Relaxed point defects in ZnMo2O7 (P21)

Each is one defect in a periodic cell, named by the atoms that it adds and removes. Nearby atoms may have rearranged, and its site needn't be the most stable one. Unless it was free, the lattice is the bulk crystal's, which may come from another functional.

Sb in place of one Zn atom (Mo12O42SbZn5, charge +3), loosely relaxed in r2SCAN:
60
Lattice="4.9457 0 8.4462 5.2569 -8.8428 0.6955 10.825 0 -6.3597" pbc="T T T"
O 12.583 -4.239 -5.146
O 10.753 -0.034 -4.852
O 9.081 -3.632 -3.497
Mo 12.767 -3.448 -3.484
Sb 11.505 -0.043 -3.054
O 14.321 -3.741 -2.834
O 12.027 -1.838 -2.815
O 11.722 -4.478 -2.6
O 9.738 -0.124 -2.34
O 9.231 -6.293 -2.041
Zn 9.805 -4.428 -1.815
O 12.347 -8.176 -1.611
Mo 8.515 -7.78 -1.504
O 14.551 -6.353 -1.353
Zn 15.182 -4.492 -1.084
O 17.443 -8.017 -0.765
Mo 13.787 -7.791 -0.755
O 8.208 -3.758 -0.779
O 5.464 -4.374 -0.665
O 13.471 -3.86 -0.193
O 7.43 -6.358 -0.094
O 10.753 -4.476 -0.025
Mo 7.015 -4.674 0.081
O 8.72 -8.571 0.299
O 12.722 -6.463 0.513
Mo 12.296 -4.76 0.708
O 15.955 -4.515 0.769
O 14.076 -8.654 0.872
O 17.955 -6.448 1.319
Mo 3.43 -0.225 1.323
Mo 17.517 -4.774 1.489
O 2.878 -1.85 1.502
O 19.552 -8.523 1.641
O 6.969 -4.209 1.874
Mo 8.752 -0.296 1.996
O 4.981 -0.056 2.038
O 8.374 -1.964 2.191
O 12.278 -4.238 2.482
O 13.726 -1.932 2.708
Mo 14.107 -0.282 2.687
O 7.498 -8.113 3.065
O 15.528 -8.794 3.482
O 12.77 -8.242 3.506
Mo 7.18 -3.463 3.605
Zn 5.93 -0.078 3.853
O 6.412 -1.952 4.009
O 18.117 -8.314 4.209
Mo 12.431 -3.521 4.24
O 8.749 -3.66 4.346
O 6.156 -4.591 4.469
O 11.719 -1.965 4.553
Zn 11.057 -0.139 4.568
O 3.987 -0.077 4.671
O 11.425 -4.595 5.148
O 9.292 -0.083 5.511
O 9.1 -6.337 5.886
Zn 9.584 -4.369 5.988
O 11.922 -8.065 6.175
Mo 8.338 -7.8 6.309
O 7.844 -3.853 6.962

Sb in place of one Zn atom (Mo12O42SbZn5, charge +1), loosely relaxed in r2SCAN:
60
Lattice="4.9457 0 8.4462 5.2569 -8.8428 0.6955 10.825 0 -6.3597" pbc="T T T"
O 12.519 -4.049 -5.083
O 10.742 -0.601 -5.134
O 13.375 -8.444 -4.136
O 8.956 -3.675 -3.513
Mo 12.737 -3.116 -3.454
O 12.173 -1.44 -2.998
O 14.22 -3.546 -2.681
Sb 16.631 -8.455 -2.589
O 11.581 -4.041 -2.568
O 9.581 -0.307 -2.269
O 9.335 -6.255 -2.012
Zn 9.771 -4.347 -1.794
O 12.249 -8.182 -1.591
Mo 8.642 -7.785 -1.559
O 14.599 -6.511 -1.283
Zn 15.092 -4.582 -1.034
Mo 13.769 -7.971 -0.774
O 8.185 -3.681 -0.767
O 17.544 -8.064 -0.68
O 5.454 -4.384 -0.586
O 7.486 -6.301 -0.06
O 13.453 -3.955 -0.065
O 10.688 -4.534 0.011
Mo 7.031 -4.64 0.118
O 8.975 -8.53 0.179
O 12.618 -6.54 0.546
Mo 12.219 -4.861 0.766
O 15.983 -4.619 0.812
O 13.994 -8.714 0.95
Mo 3.656 -0.187 1.249
O 3.142 -1.831 1.447
O 18.078 -6.371 1.536
O 19.46 -8.697 1.601
Mo 17.532 -4.728 1.606
O 6.982 -4.167 1.911
Mo 8.82 -0.285 2.056
O 8.422 -1.949 2.291
O 12.108 -4.46 2.568
O 13.417 -2.172 2.611
Mo 14.063 -0.577 2.598
O 10.459 -8.82 2.704
O 7.746 -8.045 2.819
O 15.679 -8.786 3.379
O 12.92 -8.181 3.63
Mo 7.138 -3.425 3.655
O 6.434 -1.887 4.064
Mo 12.311 -3.564 4.243
O 8.683 -3.667 4.417
O 6.049 -4.529 4.469
Zn 11.196 -0.107 4.486
Zn 11.241 -8.832 4.579
O 11.589 -2.014 4.579
O 4.092 -0.026 4.625
O 11.33 -4.618 5.214
O 9.319 -0.057 5.3
O 8.986 -6.281 5.887
Zn 9.517 -4.395 6.076
O 11.981 -8.016 6.244
Mo 8.357 -7.837 6.301
O 7.832 -3.782 7.048

Sb in place of one Zn atom (Mo12O42SbZn5, charge -1, atomic moments summing to 1.8 μB), loosely relaxed in r2SCAN:
60
Lattice="4.9457 0 8.4462 5.2569 -8.8428 0.6955 10.825 0 -6.3597" pbc="T T T"
O 12.497 -4.101 -5.198
O 10.674 -0.846 -5.074
O 13.376 -8.552 -4.139
O 8.88 -3.609 -3.573
Mo 12.833 -3.117 -3.529
O 12.151 -1.496 -2.848
O 11.56 -4.094 -2.715
O 14.276 -3.678 -2.747
Sb 16.497 -8.611 -2.411
O 9.64 -0.375 -2.108
O 9.364 -6.212 -1.951
Zn 9.834 -4.262 -1.89
O 12.202 -8.441 -1.576
Mo 8.657 -7.761 -1.547
O 14.648 -6.554 -1.32
Zn 15.106 -4.669 -1.111
O 8.214 -3.652 -0.837
Mo 13.657 -7.93 -0.743
O 17.556 -8.038 -0.623
O 5.47 -4.264 -0.615
O 13.518 -3.914 -0.079
O 7.453 -6.227 -0.042
O 10.707 -4.296 -0.007
Mo 7.046 -4.554 0.086
O 8.984 -8.501 0.172
O 12.483 -6.475 0.313
Mo 12.22 -4.786 0.678
O 15.988 -4.75 0.747
O 13.933 -8.636 1.054
Mo 3.658 -0.173 1.266
O 3.036 -1.808 1.491
O 19.542 -8.758 1.627
O 18.172 -6.439 1.551
Mo 17.536 -4.804 1.569
O 7.005 -4.043 1.865
O 5.229 -0.079 2.023
Mo 8.781 -0.186 2.114
O 8.402 -1.871 2.364
O 12.122 -4.599 2.526
O 13.31 -2.255 2.495
Mo 14.055 -0.695 2.587
O 7.853 -7.956 2.791
O 15.652 -8.629 3.392
Mo 7.178 -3.354 3.642
O 12.853 -8.082 3.689
Mo 12.248 -3.615 4.156
O 6.482 -1.844 4.17
O 6.088 -4.492 4.398
O 8.721 -3.678 4.384
O 11.424 -2.095 4.387
Zn 11.184 -0.149 4.455
Zn 11.212 -8.801 4.631
O 4.084 -0.034 4.65
O 11.319 -4.663 5.19
O 9.285 -0.043 5.267
O 9.07 -6.302 5.917
Zn 9.508 -4.399 6.065
O 11.968 -7.965 6.304
Mo 8.371 -7.828 6.356
O 7.819 -3.822 6.991

Sb in place of one Zn atom (Mo12O42SbZn5, atomic moments summing to 0.9 μB), loosely relaxed in r2SCAN:
60
Lattice="4.9457 0 8.4462 5.2569 -8.8428 0.6955 10.825 0 -6.3597" pbc="T T T"
O 12.475 -4.051 -5.142
O 10.697 -0.761 -5.042
O 13.375 -8.513 -4.131
O 8.899 -3.628 -3.573
Mo 12.73 -3.098 -3.5
O 12.227 -1.457 -2.909
O 11.543 -4.044 -2.66
O 14.2 -3.594 -2.746
Sb 16.503 -8.512 -2.431
O 9.672 -0.375 -2.145
O 9.347 -6.213 -1.981
Zn 9.748 -4.276 -1.858
O 12.233 -8.446 -1.578
Mo 8.642 -7.755 -1.553
O 14.677 -6.569 -1.36
Zn 15.106 -4.673 -1.108
Mo 13.69 -7.955 -0.753
O 8.175 -3.645 -0.807
O 17.562 -8.058 -0.605
O 5.442 -4.322 -0.602
O 10.723 -4.329 -0.056
O 13.532 -3.919 -0.094
O 7.466 -6.244 -0.043
Mo 7.021 -4.579 0.104
O 8.992 -8.484 0.174
O 12.531 -6.478 0.318
Mo 12.233 -4.797 0.664
O 15.995 -4.736 0.769
O 13.966 -8.656 1.029
Mo 3.658 -0.204 1.244
O 3.024 -1.83 1.402
O 19.55 -8.71 1.642
O 18.138 -6.399 1.58
Mo 17.534 -4.77 1.586
O 6.985 -4.072 1.879
O 5.219 -0.132 2.013
Mo 8.793 -0.215 2.095
O 8.403 -1.893 2.358
O 12.117 -4.553 2.508
O 13.362 -2.218 2.519
Mo 14.07 -0.648 2.613
O 7.859 -8.009 2.821
O 15.655 -8.656 3.398
Mo 7.171 -3.366 3.647
O 12.862 -8.108 3.662
Mo 12.256 -3.622 4.163
O 6.493 -1.853 4.182
O 6.055 -4.487 4.402
O 8.705 -3.704 4.401
O 11.433 -2.104 4.393
Zn 11.18 -0.161 4.46
Zn 11.235 -8.82 4.6
O 4.096 -0.061 4.645
O 11.325 -4.68 5.183
O 9.278 -0.038 5.28
O 9.046 -6.318 5.931
Zn 9.52 -4.418 6.064
O 11.964 -7.972 6.287
Mo 8.388 -7.862 6.342
O 7.814 -3.815 7.006

Sb in place of one Zn atom (Mo12O42SbZn5, charge +2, atomic moments summing to 0.8 μB), loosely relaxed in r2SCAN:
60
Lattice="4.9457 0 8.4462 5.2569 -8.8428 0.6955 10.825 0 -6.3597" pbc="T T T"
O 12.515 -4.119 -5.118
O 10.77 -0.371 -5.023
O 13.282 -8.397 -4.192
O 9.006 -3.647 -3.52
Mo 12.743 -3.25 -3.477
O 12.14 -1.59 -2.902
O 14.263 -3.643 -2.779
O 11.635 -4.215 -2.583
Sb 16.697 -8.642 -2.477
O 9.662 -0.245 -2.312
O 9.272 -6.262 -2.051
Zn 9.786 -4.381 -1.815
O 12.293 -8.188 -1.615
Mo 8.57 -7.772 -1.556
O 14.582 -6.454 -1.338
Zn 15.126 -4.549 -1.08
Mo 13.78 -7.901 -0.784
O 8.215 -3.701 -0.779
O 17.51 -8.006 -0.716
O 5.464 -4.313 -0.624
O 7.433 -6.307 -0.112
O 13.462 -3.92 -0.137
O 10.724 -4.551 -0.012
Mo 7.028 -4.631 0.086
O 8.853 -8.519 0.217
O 12.695 -6.522 0.52
Mo 12.264 -4.836 0.729
O 15.967 -4.627 0.773
O 14.024 -8.716 0.891
Mo 3.528 -0.189 1.26
O 2.99 -1.821 1.431
O 18.05 -6.414 1.463
O 19.5 -8.65 1.604
Mo 17.518 -4.765 1.554
O 6.995 -4.183 1.885
Mo 8.781 -0.289 2.016
O 5.076 -0.026 2.002
O 8.407 -1.955 2.25
O 12.185 -4.379 2.52
O 13.563 -2.083 2.635
Mo 14.087 -0.461 2.627
O 7.61 -8.05 2.91
O 15.603 -8.772 3.411
O 12.83 -8.215 3.554
Mo 7.159 -3.447 3.627
Zn 5.944 -0.041 3.852
O 6.421 -1.922 4.035
Mo 12.358 -3.555 4.232
O 6.091 -4.566 4.447
O 8.71 -3.674 4.389
O 11.63 -2.003 4.538
Zn 11.12 -0.128 4.51
O 4.046 -0.036 4.629
O 11.375 -4.613 5.19
O 9.294 -0.063 5.375
O 9.07 -6.3 5.92
Zn 9.547 -4.369 6.044
O 11.94 -8.033 6.192
Mo 8.36 -7.813 6.303
O 7.821 -3.821 7.009

Sb in place of one Zn atom (Mo12O42SbZn5, charge +3), loosely relaxed in HSE06:
60
Lattice="4.9457 0 8.4462 5.2569 -8.8428 0.6955 10.825 0 -6.3597" pbc="T T T"
O 12.58 -4.231 -5.156
O 10.735 -0.023 -4.83
O 9.046 -3.651 -3.507
Mo 12.757 -3.442 -3.509
Sb 11.504 -0.041 -3.054
O 12.027 -1.836 -2.858
O 14.284 -3.734 -2.849
O 11.719 -4.45 -2.634
O 9.763 -0.096 -2.309
O 9.23 -6.313 -2.005
Zn 9.797 -4.435 -1.812
O 12.39 -8.176 -1.603
Mo 8.522 -7.786 -1.482
O 14.534 -6.355 -1.337
Zn 15.183 -4.483 -1.089
O 17.466 -8.037 -0.78
O 8.2 -3.772 -0.76
Mo 13.799 -7.783 -0.742
O 5.482 -4.365 -0.66
O 13.466 -3.869 -0.172
O 7.415 -6.346 -0.093
O 10.785 -4.487 -0.021
Mo 7.012 -4.675 0.085
O 8.708 -8.561 0.32
O 12.734 -6.457 0.504
Mo 12.307 -4.767 0.712
O 15.972 -4.517 0.773
O 14.083 -8.64 0.875
O 17.938 -6.443 1.318
Mo 3.417 -0.226 1.327
Mo 17.51 -4.782 1.496
O 2.902 -1.846 1.487
O 19.541 -8.511 1.652
O 6.982 -4.202 1.864
Mo 8.757 -0.288 1.989
O 4.944 -0.043 2.046
O 8.395 -1.941 2.183
O 12.295 -4.251 2.474
O 13.752 -1.907 2.695
Mo 14.12 -0.273 2.686
O 7.485 -8.139 3.059
O 15.508 -8.782 3.486
O 12.777 -8.251 3.485
Mo 7.174 -3.468 3.587
Zn 5.941 -0.081 3.862
O 6.42 -1.967 3.98
O 18.13 -8.329 4.193
Mo 12.421 -3.538 4.225
O 8.717 -3.666 4.337
O 6.147 -4.577 4.431
O 11.725 -1.992 4.523
Zn 11.059 -0.152 4.575
O 3.992 -0.059 4.715
O 11.416 -4.596 5.116
O 9.294 -0.075 5.551
O 9.073 -6.352 5.908
Zn 9.581 -4.366 5.986
O 11.955 -8.072 6.192
Mo 8.327 -7.803 6.324
O 7.83 -3.874 6.983

Sb in place of one Zn atom (Mo12O42SbZn5, charge +2, atomic moments summing to 0.8 μB), loosely relaxed in HSE06:
60
Lattice="4.9457 0 8.4462 5.2569 -8.8428 0.6955 10.825 0 -6.3597" pbc="T T T"
O 12.518 -4.108 -5.119
O 10.751 -0.359 -5.002
O 8.973 -3.656 -3.527
Mo 12.739 -3.249 -3.49
O 12.14 -1.598 -2.923
O 14.233 -3.637 -2.784
O 11.634 -4.191 -2.612
Sb 16.709 -8.66 -2.477
O 9.688 -0.226 -2.289
O 9.268 -6.282 -2.02
Zn 9.781 -4.387 -1.814
O 12.336 -8.195 -1.609
Mo 8.576 -7.779 -1.538
O 14.576 -6.46 -1.316
Zn 15.129 -4.545 -1.075
Mo 13.797 -7.898 -0.78
O 8.205 -3.713 -0.76
O 17.532 -8.021 -0.731
O 5.484 -4.309 -0.623
O 7.419 -6.294 -0.105
O 13.453 -3.934 -0.116
O 10.749 -4.556 -0.006
Mo 7.025 -4.632 0.091
O 8.836 -8.515 0.234
O 12.695 -6.516 0.515
Mo 12.268 -4.844 0.734
O 15.986 -4.62 0.784
O 14.028 -8.706 0.888
Mo 3.51 -0.187 1.266
O 3.003 -1.813 1.431
O 18.029 -6.401 1.466
O 19.497 -8.638 1.613
Mo 17.515 -4.763 1.569
O 7.003 -4.176 1.876
Mo 8.786 -0.288 2.003
O 5.039 -0.013 2.005
O 8.423 -1.938 2.239
O 12.197 -4.382 2.51
O 13.579 -2.06 2.624
Mo 14.098 -0.454 2.624
O 7.595 -8.065 2.9
O 15.582 -8.762 3.407
O 12.841 -8.227 3.529
Mo 7.155 -3.449 3.61
Zn 5.952 -0.041 3.854
O 6.429 -1.936 4.003
O 18.237 -8.409 4.234
Mo 12.349 -3.563 4.213
O 6.089 -4.548 4.417
O 8.68 -3.677 4.379
O 11.636 -2.02 4.504
Zn 11.122 -0.131 4.51
O 4.048 -0.025 4.66
O 11.37 -4.606 5.157
O 9.297 -0.052 5.409
O 9.056 -6.323 5.944
Zn 9.54 -4.375 6.04
O 11.97 -8.04 6.204
Mo 8.355 -7.823 6.314
O 7.81 -3.837 7.029

Sb in place of one Zn atom (Mo12O42SbZn5, charge +1), loosely relaxed in HSE06:
60
Lattice="4.9457 0 8.4462 5.2569 -8.8428 0.6955 10.825 0 -6.3597" pbc="T T T"
O 12.516 -4.031 -5.085
O 10.724 -0.592 -5.126
O 13.382 -8.455 -4.159
O 8.926 -3.682 -3.523
Mo 12.735 -3.117 -3.463
O 12.174 -1.45 -3.016
O 14.193 -3.537 -2.692
Sb 16.642 -8.476 -2.583
O 11.576 -4.014 -2.596
O 9.593 -0.297 -2.243
O 9.33 -6.274 -1.985
Zn 9.767 -4.353 -1.796
O 12.292 -8.189 -1.584
Mo 8.649 -7.793 -1.543
O 14.597 -6.513 -1.259
Zn 15.093 -4.574 -1.033
Mo 13.79 -7.968 -0.772
O 8.176 -3.692 -0.751
O 17.572 -8.07 -0.687
O 5.475 -4.375 -0.581
O 7.47 -6.287 -0.052
O 10.71 -4.535 0.015
O 13.442 -3.967 -0.048
Mo 7.032 -4.639 0.124
O 8.961 -8.531 0.191
O 12.614 -6.531 0.543
Mo 12.22 -4.867 0.766
O 16.001 -4.608 0.82
O 13.995 -8.708 0.947
Mo 3.642 -0.187 1.249
O 3.145 -1.819 1.446
O 19.453 -8.689 1.609
O 18.055 -6.351 1.551
Mo 17.528 -4.72 1.622
O 6.993 -4.157 1.904
Mo 8.822 -0.283 2.044
O 8.437 -1.932 2.285
O 12.114 -4.457 2.555
O 13.435 -2.157 2.599
Mo 14.069 -0.575 2.593
O 10.424 -8.817 2.703
O 7.736 -8.06 2.805
O 15.657 -8.779 3.378
O 12.923 -8.195 3.606
Mo 7.135 -3.429 3.64
O 6.44 -1.905 4.035
Mo 12.304 -3.572 4.222
O 6.048 -4.513 4.439
O 8.654 -3.675 4.409
O 11.596 -2.032 4.545
Zn 11.203 -0.112 4.489
Zn 11.242 -8.838 4.58
O 4.092 -0.019 4.656
O 11.327 -4.608 5.184
O 9.324 -0.047 5.331
O 8.987 -6.305 5.927
Zn 9.513 -4.402 6.076
O 12.011 -8.024 6.253
Mo 8.359 -7.846 6.314
O 7.822 -3.793 7.069

Sb in place of one Zn atom (Mo12O42SbZn5, atomic moments summing to 0.9 μB), loosely relaxed in HSE06:
60
Lattice="4.9457 0 8.4462 5.2569 -8.8428 0.6955 10.825 0 -6.3597" pbc="T T T"
O 12.471 -4.016 -5.14
O 10.654 -0.75 -5.035
O 13.362 -8.525 -4.155
O 8.863 -3.663 -3.583
Mo 12.732 -3.073 -3.508
O 12.222 -1.44 -2.931
O 11.54 -3.994 -2.682
O 14.171 -3.566 -2.745
Sb 16.484 -8.523 -2.405
O 9.698 -0.38 -2.128
O 9.357 -6.249 -1.944
Zn 9.752 -4.302 -1.864
O 12.263 -8.476 -1.57
Mo 8.653 -7.777 -1.538
O 14.657 -6.576 -1.319
Zn 15.112 -4.697 -1.104
O 8.18 -3.652 -0.798
Mo 13.68 -7.955 -0.739
O 17.595 -8.094 -0.59
O 5.468 -4.284 -0.621
O 13.496 -3.958 -0.087
O 7.437 -6.209 -0.032
O 10.737 -4.362 -0.044
Mo 7.019 -4.557 0.102
O 8.978 -8.488 0.179
O 12.515 -6.504 0.334
Mo 12.224 -4.828 0.67
O 15.995 -4.678 0.782
O 14.004 -8.686 1.029
Mo 3.675 -0.206 1.244
O 3.036 -1.821 1.434
O 18.079 -6.357 1.598
Mo 17.517 -4.737 1.6
O 19.545 -8.691 1.652
O 6.975 -4.032 1.864
O 5.228 -0.125 1.994
Mo 8.805 -0.221 2.082
O 8.424 -1.883 2.346
O 12.122 -4.569 2.491
O 13.374 -2.211 2.508
Mo 14.059 -0.647 2.605
O 7.928 -7.999 2.801
O 15.64 -8.669 3.404
O 12.884 -8.108 3.618
Mo 7.166 -3.361 3.63
Mo 12.248 -3.639 4.141
O 6.517 -1.854 4.156
O 6.053 -4.459 4.372
O 8.678 -3.708 4.38
O 11.459 -2.126 4.375
Zn 11.181 -0.174 4.47
Zn 11.256 -8.811 4.583
O 4.115 -0.051 4.67
O 11.308 -4.678 5.134
O 9.28 -0.046 5.31
O 9.024 -6.337 5.968
Zn 9.497 -4.422 6.058
O 11.998 -7.973 6.286
Mo 8.399 -7.883 6.353
O 7.803 -3.809 7.026

Sb in place of one Zn atom (Mo12O42SbZn5, charge -1, atomic moments summing to 1.8 μB), loosely relaxed in HSE06:
60
Lattice="4.9457 0 8.4462 5.2569 -8.8428 0.6955 10.825 0 -6.3597" pbc="T T T"
O 12.498 -4.136 -5.206
O 10.638 -0.833 -5.094
O 13.379 -8.542 -4.161
O 8.834 -3.621 -3.592
Mo 12.857 -3.135 -3.525
O 12.144 -1.506 -2.85
O 11.552 -4.104 -2.75
O 14.274 -3.68 -2.729
Sb 16.48 -8.664 -2.395
O 9.641 -0.398 -2.084
O 9.349 -6.228 -1.921
Zn 9.86 -4.257 -1.909
O 12.232 -8.449 -1.572
Mo 8.659 -7.76 -1.532
O 14.647 -6.571 -1.292
Zn 15.108 -4.679 -1.114
O 8.222 -3.675 -0.826
Mo 13.665 -7.937 -0.74
O 17.582 -8.049 -0.606
O 5.499 -4.253 -0.619
O 7.436 -6.21 -0.025
O 10.723 -4.308 0.01
O 13.5 -3.938 -0.048
Mo 7.053 -4.548 0.089
O 8.985 -8.483 0.18
O 12.47 -6.478 0.321
Mo 12.215 -4.805 0.688
O 16.006 -4.73 0.754
O 13.952 -8.641 1.056
Mo 3.656 -0.155 1.262
O 3.033 -1.77 1.468
O 19.53 -8.733 1.63
O 18.15 -6.427 1.557
Mo 17.536 -4.8 1.574
O 7.017 -4.018 1.853
O 5.206 -0.059 2.021
Mo 8.788 -0.181 2.102
O 8.425 -1.848 2.355
O 12.115 -4.597 2.518
O 13.307 -2.229 2.485
Mo 14.041 -0.682 2.576
O 7.891 -7.931 2.779
O 15.634 -8.622 3.396
Mo 7.179 -3.357 3.628
O 12.869 -8.092 3.664
Mo 12.227 -3.619 4.138
O 6.495 -1.859 4.149
O 6.104 -4.479 4.371
O 8.7 -3.674 4.372
O 11.423 -2.105 4.363
Zn 11.191 -0.147 4.461
Zn 11.226 -8.806 4.624
O 4.091 -0.025 4.687
O 11.3 -4.659 5.151
O 9.279 -0.023 5.297
O 9.041 -6.318 5.94
Zn 9.495 -4.403 6.067
O 11.995 -7.962 6.308
Mo 8.37 -7.838 6.364
O 7.813 -3.826 7.016
